Relaxed crystal structures

Mn2IBrCl2 (R3m), relaxed in r2SCAN+rVV10:
{"group": "R3m", "cell": {"a": 3.846, "c": 36.8}, "sites": [["Mn", "3a", 0, 0, 0], ["Mn", "3a", 0, 0, 0.4935], ["I", "3a", 0, 0, 0.2086], ["Br", "3a", 0, 0, 0.3745], ["Cl", "3a", 0, 0, 0.6312], ["Cl", "3a", 0, 0, 0.7917]]}

Cs3MnCl5 (P63/mcm), relaxed in r2SCAN+rVV10:
{"group": "P6_3/mcm", "cell": {"a": 9.662, "c": 6.99}, "sites": [["Mn", "2b", 0, 0, 0], ["Cs", "6g", 0.5854, 0, 0.25], ["Cl", "6g", 0.1994, 0, 0.25], ["Cl", "4d", "1/3", "2/3", 0]]}

CsMnBr2Cl3 (Imma), relaxed in r2SCAN+rVV10:
{"group": "Imma", "cell": {"a": 12.237, "b": 6.15, "c": 11.35}, "sites": [["Mn", "4a", 0, 0, 0], ["Cs", "4c", 0.25, 0.25, 0.25], ["Cl", "4e", 0, 0.25, 0.1717], ["Cl", "8i", 0.1467, 0.25, 0.918], ["Br", "8i", 0.096, 0.25, 0.5953]]}

CsHgMnCl5 (Imma), relaxed in r2SCAN+rVV10:
{"group": "Imma", "cell": {"a": 14.593, "b": 6.127, "c": 9.904}, "sites": [["Mn", "4a", 0, 0, 0], ["Cs", "4c", 0.25, 0.25, 0.25], ["Cl", "4e", 0, 0.25, 0.2248], ["Cl", "8i", 0.1184, 0.25, 0.9176], ["Hg", "4e", 0, 0.25, 0.6057], ["Cl", "8i", 0.1563, 0.25, 0.5862]]}

CsMnPdCl5 (Imma), relaxed in PBE:
{"group": "Imma", "cell": {"a": 13.393, "b": 6.349, "c": 15.262}, "sites": [["Mn", "4a", 0, 0, 0], ["Cs", "4c", 0.25, 0.25, 0.25], ["Cl", "4e", 0, 0.25, 0.1219], ["Cl", "8i", 0.1234, 0.25, 0.9208], ["Pd", "4e", 0, 0.25, 0.8062], ["Cl", "8i", 0.1206, 0.25, 0.7006]]}

K4MnTe2Cl2 (P42/mmc), relaxed in r2SCAN+rVV10:
{"group": "P4_2/mmc", "cell": {"a": 9.516, "c": 6.628}, "sites": [["K", "4j", 0.3142, 0, 0], ["K", "4m", 0.2686, 0.5, 0], ["Mn", "2e", 0, 0, 0.25], ["Te", "4l", 0.2275, 0, 0.5], ["Cl", "4k", 0.2664, 0.5, 0.5]]}

Rb9Mn2Te4Cl5 (I4/mmm), relaxed in r2SCAN+rVV10:
{"group": "I4/mmm", "cell": {"a": 14.954, "c": 6.805}, "sites": [["Mn", "4d", 0, 0.5, 0.25], ["Te", "8j", 0.1434, 0.5, 0], ["Rb", "2a", 0, 0, 0], ["Rb", "8i", 0.292, 0, 0], ["Rb", "8h", 0.3278, 0.3278, 0], ["Cl", "2b", 0, 0, 0.5], ["Cl", "8h", 0.1626, 0.1626, 0]]}

Cs9Mn2Te4Cl5 (I4/mmm), relaxed in r2SCAN+rVV10:
{"group": "I4/mmm", "cell": {"a": 15.718, "c": 7.043}, "sites": [["Mn", "4d", 0, 0.5, 0.25], ["Te", "8j", 0.1353, 0.5, 0], ["Cs", "2a", 0, 0, 0], ["Cs", "8i", 0.2924, 0, 0], ["Cs", "8h", 0.3269, 0.3269, 0], ["Cl", "2b", 0, 0, 0.5], ["Cl", "8h", 0.1645, 0.1645, 0]]}
